Relaxed structures from a DFT study of gaseous CClBr2; name: dibromochloromethyl radical

They can include metastable forms and fragments. An ion may have rearranged or come apart. Learned potentials proposed many of the starting structures.

The neutral form of CClBr2 (2 Br, 1 C and 1 Cl atoms, doublet), relaxed in ωB97X-D3(BJ):
4
pbc="F F F"
C -0.152 -0.036 -0.137
Cl 0.852 -0.996 -1.107
Br 0.091 1.804 -0.201
Br -0.791 -0.771 1.445

The cation of CClBr2 (2 Br, 1 C and 1 Cl atoms, charge +1, singlet), relaxed in ωB97X-D3(BJ):
4
pbc="F F F"
C 0.023 -0.022 -0.023
Cl 0.955 -0.954 -0.998
Br -0.062 1.756 -0.292
Br -0.915 -0.78 1.313

The anion of CClBr2 (2 Br, 1 C and 1 Cl atoms, charge -1, singlet), relaxed in ωB97X-D3(BJ):
4
pbc="F F F"
C 0.555 0.02 0.297
Cl 0.669 -0.989 -1.238
Br -0.216 1.79 -0.356
Br -1.008 -0.822 1.297
